Relaxed surfaces of K2CdAg3 (P63/mmc)

Miller indices refer to the conventional cell with roughly a = 5.9 Å, c = 10.0 Å. A slab's termination, or an adsorbate's site, needn't be the most stable one. Unless it was free, the lattice is the bulk crystal's, which may come from another functional.

A (10-12) slab (18 Ag, 6 Cd and 12 K atoms), relaxed in r2SCAN+rVV10:
36
Lattice="5.962 0 0 0 14.0806 0 0 0 25.8455" pbc="T T F"
K 0 3.755 7.556
K 2.981 11.636 8.079
Ag 1.423 0.533 8.568
Ag 4.54 0.533 8.568
Ag 0 6.807 9.283
Cd 2.981 2.741 9.383
Cd 0 9.706 9.449
K 2.981 7.898 9.685
Ag 0 12.532 9.96
Ag 1.545 4.877 10.603
Ag 4.417 4.877 10.603
K 0 1.926 11.152
K 2.981 13.825 11.323
Ag 1.55 10.758 11.65
Ag 4.412 10.758 11.65
K 0 7.676 12.259
Ag 2.981 3.079 12.501
Cd 2.981 5.974 12.923
Cd 0 13.015 12.923
Ag 2.981 8.869 13.344
K 0 4.272 13.587
Ag 1.55 1.19 14.196
Ag 4.412 1.19 14.196
K 2.981 12.204 14.522
K 0 10.022 14.694
Ag 1.545 7.071 15.242
Ag 4.417 7.071 15.242
Ag 0 13.497 15.886
K 2.981 4.05 16.161
Cd 0 2.243 16.397
Cd 2.981 9.208 16.462
Ag 0 5.142 16.563
Ag 1.423 11.416 17.277
Ag 4.54 11.416 17.277
K 2.981 0.312 17.766
K 0 8.194 18.289

A (0001) slab (24 Ag, 8 Cd and 16 K atoms), relaxed in r2SCAN+rVV10:
48
Lattice="5.962 0 0 0 10.3266 0 0 0 34.7044" pbc="T T F"
K 2.981 2.01 8.028
Cd 0 0.05 8.113
K 0 6.731 8.115
Ag 0 1.93 10.184
Ag 1.498 4.35 10.227
Ag 4.464 4.35 10.227
Ag 2.981 6.819 10.2
Ag 1.559 9.322 10.174
Ag 4.403 9.322 10.174
K 2.981 1.699 11.834
K 0 6.869 11.926
Cd 0 0.015 12.458
Cd 2.981 5.145 12.592
K 0 3.437 13.234
K 2.981 8.608 13.197
Ag 1.485 0.853 14.916
Ag 4.477 0.853 14.916
Ag 0 8.626 14.93
Ag 2.981 3.415 14.96
Ag 1.484 6.04 14.976
Ag 4.478 6.04 14.976
K 0 3.447 16.748
K 2.981 8.608 16.727
Cd 0 0.01 17.344
Cd 2.981 5.154 17.36
K 2.981 1.717 17.956
K 0 6.881 17.977
Ag 0 1.748 19.745
Ag 1.497 9.449 19.729
Ag 4.465 9.449 19.729
Ag 1.496 4.31 19.788
Ag 4.466 4.31 19.788
Ag 2.981 6.863 19.775
K 2.981 1.726 21.47
K 0 6.882 21.507
Cd 0 0.018 22.112
Cd 2.981 5.148 22.246
K 2.981 8.621 22.779
K 0 3.464 22.87
Ag 1.483 0.814 24.478
Ag 4.479 0.814 24.478
Ag 2.981 3.233 24.52
Ag 1.422 6.168 24.53
Ag 4.54 6.168 24.53
Ag 0 8.671 24.505
Cd 2.981 5.114 26.591
K 2.981 8.759 26.59
K 0 3.153 26.676

A (11-22) slab (30 Ag, 10 Cd and 20 K atoms), relaxed in r2SCAN+rVV10:
60
Lattice="10.3266 0 0 0 11.2771 0 0 0 28.2117" pbc="T T F"
K 8.598 1.878 8.168
K 7.031 7.399 8.184
Ag 1.838 6.016 8.294
K 3.504 8.913 8.728
K 1.874 2.791 8.776
Cd 0.044 8.052 9.104
Cd 5.36 2.512 9.155
Ag 4.352 5.165 9.199
Ag 0.642 10.76 9.243
Ag 9.571 5.309 9.29
Ag 6.187 11.085 9.397
Ag 7.002 4.567 10.252
Ag 8.553 10.016 10.362
K 3.41 0.359 11.182
K 1.806 5.998 11.358
Cd 5.201 6.605 11.447
Cd 10.303 0.947 11.476
Ag 4.26 3.683 11.647
Ag 9.527 3.677 11.554
Ag 5.977 9.323 11.567
Ag 0.913 9.319 11.673
K 8.588 7.082 11.931
K 6.937 1.489 11.962
Ag 1.731 2.911 12.786
Ag 3.459 8.574 12.802
K 6.852 4.462 13.746
K 8.619 10.077 13.793
Ag 4.302 2.137 14.118
Ag 9.461 2.168 14.063
Cd 0 4.973 14.106
Ag 0.865 7.778 14.149
Ag 6.025 7.809 14.094
Cd 5.163 10.612 14.106
K 1.707 11.146 14.419
K 3.475 5.484 14.466
Ag 6.867 1.372 15.41
Ag 8.595 7.035 15.426
K 3.39 8.457 16.249
K 1.738 2.864 16.281
Ag 9.414 0.627 16.538
Ag 4.349 0.623 16.645
Ag 6.067 6.263 16.565
Ag 0.799 6.269 16.658
Cd 0.023 8.999 16.735
Cd 5.125 3.341 16.765
K 8.521 3.948 16.854
K 6.917 9.587 17.03
Ag 1.773 11.207 17.85
Ag 3.324 5.379 17.96
Ag 4.14 10.138 18.814
Ag 0.756 4.637 18.922
Ag 5.975 4.781 19.013
Ag 9.685 10.463 18.969
Cd 10.283 1.894 19.107
Cd 4.967 7.434 19.057
K 8.453 7.155 19.436
K 6.822 1.033 19.484
Ag 8.488 3.93 19.917
K 3.296 2.547 20.028
K 1.728 8.068 20.044

A (20-23) slab (36 Ag, 12 Cd and 24 K atoms), relaxed in r2SCAN+rVV10 with the first 28 atoms held:
72
Lattice="5.962 0 0 2.981 24.626 0 0 0 27.392" pbc="T T F"
K 2.981 6.849 11.584
K 2.981 23.526 11.794
K 2.981 12.735 11.919
Cd 2.981 18.131 11.856
K 5.962 4.786 12.128
Ag 5.962 8.213 12.7
Ag 4.48 20.535 12.689
Ag 7.444 20.535 12.689
Cd 5.962 11.162 12.86
Ag 1.482 1.789 13.031
Ag 4.48 1.789 13.031
Ag 5.962 14.111 13.019
K 5.962 17.539 13.591
K 2.981 9.589 13.801
Cd 2.981 4.194 13.863
K 5.962 23.424 13.926
K 2.981 15.475 14.135
Ag 1.482 6.599 14.696
Ag 4.48 6.599 14.696
Ag 2.981 18.902 14.707
Cd 2.981 21.851 14.867
Ag 5.962 0.174 15.026
Ag 4.463 12.478 15.038
Ag 7.461 12.478 15.038
K 5.962 3.602 15.598
K 5.962 20.278 15.808
K 5.962 9.488 15.933
Cd 5.962 14.883 15.87
K 2.982 2.233 7.384
K 5.96 16.175 7.392
Cd 5.963 21.898 7.731
K 2.98 8.188 7.782
Ag 4.421 23.929 8.843
Ag 7.505 23.929 8.842
Cd 2.977 14.306 8.868
K 2.982 20.723 9.001
Ag 2.979 11.439 9.092
Ag 1.557 5.137 9.173
Ag 4.404 5.136 9.174
Ag 2.98 17.064 9.241
K 5.96 12.594 9.385
Cd 5.962 7.435 9.747
K 5.963 2.184 9.793
K 5.962 18.786 9.995
Ag 1.443 9.737 10.69
Ag 4.517 9.738 10.688
Cd 2.983 0.564 10.835
Ag 5.962 22.156 10.761
Ag 2.981 3.399 11.027
Ag 4.557 15.62 11.024
Ag 7.366 15.621 11.025
K 2.981 1.44 16.103
Ag 4.402 17.375 16.629
Ag 7.523 17.374 16.629
Ag 2.981 4.974 16.689
Cd 2.98 7.779 16.94
Ag 2.981 10.978 16.942
Ag 4.408 23.214 17.055
Ag 7.518 23.214 17.053
Cd 5.963 0.888 17.974
K 2.982 14.55 18.075
Ag 1.569 3.175 18.438
Ag 4.394 3.174 18.437
Ag 5.963 15.924 18.437
K 2.984 20.267 18.584
Ag 5.964 21.527 18.622
Ag 1.473 9.379 18.723
Ag 4.488 9.379 18.723
K 5.962 12.326 18.712
K 5.962 6.223 18.765
Cd 5.967 18.667 18.783
K 2.982 0.153 19.931

A (10-11) slab (36 Ag, 12 Cd and 24 K atoms), relaxed in r2SCAN+rVV10:
72
Lattice="11.2771 0 0 -3.152 11.4999 0 0 0 29.193" pbc="T T F"
K 7.309 5.082 7.798
K 6.089 10.955 7.876
Cd 4.113 1.137 8.137
K 1.777 3.776 8.379
K 0.3 9.165 8.384
Ag 1.386 0.384 8.612
Ag -0.883 5.934 8.586
Ag 5.22 3.135 9.783
Ag 3.778 8.778 9.847
Ag 2.953 11.468 9.759
Ag 4.558 5.891 9.868
Cd 6.484 7.993 9.944
Cd 7.969 2.152 9.95
Ag 10.816 1.387 10.442
Ag 8.46 10.074 10.448
Ag 10.018 4.054 10.479
Ag 9.161 7.37 10.501
K 1.395 6.57 10.915
K 3.04 0.829 11.21
K 7.109 5.049 11.826
K 5.491 10.768 11.87
Ag 3.646 4.128 11.969
Ag 2.093 9.811 11.968
Cd 0.898 3.337 12.199
Cd -0.671 9.094 12.238
K 6.018 1.645 12.783
Ag 9.339 2.523 12.781
K 4.448 7.406 12.817
Ag 7.765 8.341 12.797
K -1.205 5.853 13.509
K 0.371 0.099 13.569
Ag 2.923 2.378 14.218
Ag 2.128 5.235 14.168
Ag 1.35 8.08 14.181
Ag 0.571 10.953 14.23
Cd 4.99 4.45 14.58
Cd 3.38 10.208 14.613
Ag 8.599 0.78 14.975
Ag 7.799 3.705 14.963
Ag 7.02 6.578 15.012
Ag 6.242 9.423 15.025
K -0.126 3.059 15.624
K -1.702 8.805 15.684
Ag 2.183 0.635 16.412
K 5.504 1.513 16.41
Ag 0.605 6.317 16.396
K 3.922 7.252 16.376
Cd 9.041 5.564 16.955
Cd 7.472 11.321 16.994
Ag 6.277 4.847 17.225
Ag 4.724 10.53 17.224
K 2.879 3.89 17.323
K 1.261 9.609 17.367
K 8.482 2.329 17.983
K 6.975 8.088 18.278
Ag -0.09 4.584 18.745
Ag -0.791 7.288 18.692
Ag -1.648 10.604 18.714
Ag 0.706 1.771 18.751
Cd 3.553 1.006 19.243
Cd 1.885 6.665 19.249
Ag 4.592 5.88 19.346
Ag 3.812 8.767 19.325
Ag 6.302 0.023 19.41
Ag 5.417 3.19 19.434
Ag 10.136 2.774 20.581
Ag -2.024 8.724 20.607
K 8.07 5.493 20.809
K 6.593 10.882 20.814
Cd 7.409 2.021 21.056
K 2.281 3.703 21.317
K 1.061 9.576 21.395

A (11-22) slab (30 Ag, 10 Cd and 20 K atoms), relaxed in r2SCAN+rVV10 with the first 22 atoms held:
60
Lattice="10.3266 0 0 0 11.2771 0 0 0 27.2801" pbc="T T F"
Cd 0 0.91 11.576
Ag 4.298 3.725 11.583
Ag 9.461 3.734 11.568
Cd 5.163 6.549 11.576
Ag 0.866 9.364 11.583
Ag 6.029 9.373 11.568
K 6.884 1.446 11.909
K 8.605 7.085 11.909
Ag 1.731 2.942 12.841
Ag 3.432 8.58 12.841
K 6.884 4.437 13.772
K 8.605 10.076 13.772
Ag 9.461 2.149 14.113
Ag 4.298 2.158 14.099
Cd 0 4.973 14.106
Ag 0.866 7.797 14.099
Ag 6.029 7.788 14.113
Cd 5.163 10.612 14.106
K 3.442 5.509 14.439
K 1.721 11.147 14.439
Ag 6.894 1.366 15.371
Ag 8.596 7.004 15.371
K 8.53 1.817 8.135
K 6.96 7.456 8.135
Ag 3.463 0.413 8.258
Ag 1.7 6.051 8.258
Cd 5.19 2.511 9.049
K 1.641 2.981 9.026
Cd 10.3 8.15 9.049
K 3.523 8.619 9.026
Ag 4.259 5.217 9.183
Ag 0.904 10.855 9.183
Ag 9.435 5.368 9.279
Ag 6.055 11.007 9.279
Ag 6.891 4.52 10.233
Ag 8.599 10.158 10.233
K 3.418 0.381 11.347
K 1.745 6.019 11.347
K 1.765 2.84 16.252
K 3.398 8.479 16.252
Ag 4.393 0.617 16.635
Ag 9.416 0.612 16.559
Ag 0.77 6.256 16.635
Ag 6.074 6.251 16.559
Cd 5.156 3.33 16.724
Cd 0.008 8.969 16.724
K 8.529 3.923 17.066
K 6.961 9.562 17.066
Ag 3.339 5.478 17.824
Ag 1.825 11.117 17.824
Ag 0.944 4.535 18.834
Ag 4.219 10.173 18.834
Ag 5.772 4.797 18.976
Ag 9.718 10.436 18.976
Cd 0.123 1.847 19.064
Cd 5.041 7.485 19.064
K 6.955 1.176 19.469
K 8.535 6.815 19.469
K 3.381 2.457 19.996
K 1.782 8.096 19.996

A (0001) slab (12 Ag, 4 Cd and 8 K atoms), relaxed in r2SCAN+rVV10 with the first 12 atoms held:
24
Lattice="5.962 0 0 -2.981 5.1633 0 0 0 34.0735" pbc="T T F"
Cd 0 0 12.566
K 0 3.442 13.197
Ag 1.499 0.866 14.959
Ag 4.463 0.866 14.959
Ag 2.981 3.432 14.959
K 0 3.442 16.721
Cd 0 0 17.352
K 2.981 1.721 17.983
Ag 0 1.731 19.745
Ag -1.482 4.298 19.745
Ag 1.482 4.298 19.745
K 2.981 1.721 21.507
K 2.981 1.721 7.884
Cd 0 0 8.019
Ag 0 1.779 10.206
Ag -1.44 4.274 10.206
Ag 1.44 4.274 10.206
K 2.981 1.721 11.872
Cd 0 0 22.18
K 0 3.442 22.822
Ag 1.497 0.864 24.536
Ag 4.465 0.864 24.536
Ag 2.981 3.435 24.536
K 0 3.442 26.519

A (10-14) slab (48 Ag, 16 Cd and 32 K atoms), relaxed in r2SCAN+rVV10:
96
Lattice="5.962 0 0 0 22.7635 0 0 0 32.5084" pbc="T T F"
K 2.981 13.714 6.718
K 2.981 21.061 7.704
K 0 9.189 7.971
Ag 0 13.731 8.064
K 0 4.713 8.153
Ag 1.521 1.352 8.519
Ag 4.441 1.352 8.519
Cd 2.981 7.053 8.727
K 0 16.905 9.176
Ag 1.607 11.899 9.352
Ag 4.355 11.899 9.352
Ag 0 21.945 9.562
Ag 2.981 9.492 10.099
Ag 2.981 14.512 10.21
K 2.981 3.88 10.43
Ag 1.503 19.771 10.595
Ag 4.459 19.771 10.595
Cd 0 2.011 10.81
Cd 0 13.673 10.841
K 2.981 0.098 11.103
Ag 1.409 6.961 11.072
Ag 4.553 6.961 11.072
Cd 2.981 17.319 11.257
K 0 10.066 11.66
Ag 0 4.588 12.119
K 2.981 12.152 12.33
Ag 1.501 15.221 12.629
Ag 4.461 15.221 12.629
Cd 2.981 8.711 12.905
K 0 21.901 12.94
K 0 18.217 13.132
Cd 2.981 20.078 13.086
Ag 1.502 2.246 13.332
Ag 4.46 2.246 13.332
K 2.981 5.321 13.748
Ag 0 12.84 13.775
K 0 7.413 14.197
Ag 2.981 22.672 14.525
Ag 1.495 10.464 14.808
Ag 4.467 10.464 14.808
Cd 0 4.04 15.074
Cd 0 15.425 15.137
K 2.981 17.248 15.068
K 2.981 13.618 15.377
Ag 1.486 20.303 15.621
Ag 4.476 20.303 15.621
Ag 2.981 8.135 15.83
K 0 0.639 16.086
K 2.981 2.726 16.423
Ag 0 17.994 16.678
Ag 1.495 5.826 16.888
Ag 4.467 5.826 16.888
K 0 12.511 17.131
K 0 8.882 17.441
Cd 2.981 10.704 17.371
Cd 2.981 22.089 17.434
Ag 1.486 15.665 17.701
Ag 4.476 15.665 17.701
Ag 0 3.457 17.983
K 2.981 18.716 18.311
Ag 2.981 13.29 18.734
K 0 20.808 18.76
Ag 1.479 1.119 19.176
Ag 4.483 1.119 19.176
Cd 0 6.051 19.423
K 2.981 7.912 19.377
K 2.981 4.228 19.568
Cd 0 17.419 19.603
Ag 1.48 10.908 19.88
Ag 4.482 10.908 19.88
K 0 13.977 20.178
Ag 2.981 21.541 20.39
K 2.981 16.064 20.848
Cd 0 8.81 21.251
K 0 3.268 21.405
Ag 1.572 19.168 21.436
Ag 4.39 19.168 21.436
Cd 2.981 1.354 21.698
Cd 2.981 12.456 21.668
Ag 1.478 6.358 21.914
Ag 4.484 6.358 21.914
K 0 22.249 22.079
Ag 0 11.617 22.298
Ag 0 16.638 22.409
Ag 2.981 4.184 22.946
Ag 1.374 14.231 23.156
Ag 4.588 14.231 23.156
K 2.981 9.224 23.332
Cd 0 19.077 23.781
Ag 1.46 2.014 23.99
Ag 4.502 2.014 23.99
Ag 2.981 12.399 24.444
K 2.981 21.416 24.356
K 2.981 16.94 24.537
K 0 5.068 24.804
K 0 12.415 25.791

A (11-24) slab (36 Ag, 12 Cd and 24 K atoms), relaxed in r2SCAN+rVV10:
72
Lattice="10.3266 0 0 0 15.2909 0 0 0 26.7461" pbc="T T F"
K 3.4 2.77 7.864
K 6.926 10.416 7.864
Ag 1.103 0.343 8.289
Ag 9.223 7.989 8.289
K 7.025 3.503 8.763
K 3.301 11.148 8.763
Cd 0.153 2.962 8.857
Cd 10.174 10.608 8.857
Ag 6.903 6.769 9.042
Ag 3.424 14.415 9.042
K 1.902 7.637 9.43
K 8.425 15.282 9.43
Ag 9.54 5.539 9.712
Ag 0.787 13.184 9.712
Ag 4.471 5.559 9.892
Ag 5.855 13.205 9.892
Cd 5.142 0.7 10.553
Ag 1.86 4.492 10.596
Cd 5.185 8.345 10.553
Ag 8.467 12.137 10.596
K 1.713 1.084 11.234
K 8.613 8.729 11.234
Ag 4.367 3.25 11.488
Ag 9.411 3.285 11.514
Ag 0.916 10.93 11.514
Ag 5.959 10.896 11.488
K 6.939 5.551 12.035
K 3.388 13.196 12.035
Ag 6.912 2.129 12.275
Ag 3.414 9.775 12.275
Cd 0.093 6.015 12.407
Cd 10.233 13.661 12.407
K 3.46 6.404 12.908
K 6.866 14.049 12.908
Ag 9.418 0.999 13.298
Ag 0.908 8.645 13.298
Ag 4.255 1.015 13.448
Ag 6.071 8.66 13.448
K 1.703 3.256 13.838
K 8.624 10.902 13.838
Cd 5.07 3.644 14.34
Cd 5.257 11.29 14.34
Ag 8.577 7.531 14.471
Ag 1.749 15.176 14.471
K 8.551 4.109 14.712
K 1.775 11.755 14.712
Ag 6.079 6.375 15.232
Ag 4.248 14.021 15.232
Ag 0.796 6.409 15.258
Ag 9.531 14.055 15.258
K 6.877 0.931 15.512
K 3.45 8.576 15.512
Cd 10.305 1.314 16.193
Ag 3.303 5.168 16.15
Cd 0.021 8.96 16.193
Ag 7.023 12.814 16.15
Ag 0.692 4.101 16.854
Ag 9.635 11.746 16.854
Ag 5.95 4.121 17.034
Ag 4.376 11.766 17.034
K 3.261 2.023 17.316
K 7.065 9.668 17.316
Ag 8.587 2.891 17.704
Ag 1.74 10.536 17.704
Cd 5.011 6.698 17.889
Cd 5.316 14.343 17.889
K 8.465 6.157 17.983
K 1.862 13.803 17.983
Ag 6.267 1.671 18.457
Ag 4.06 9.317 18.457
K 1.763 6.889 18.882
K 8.564 14.535 18.882
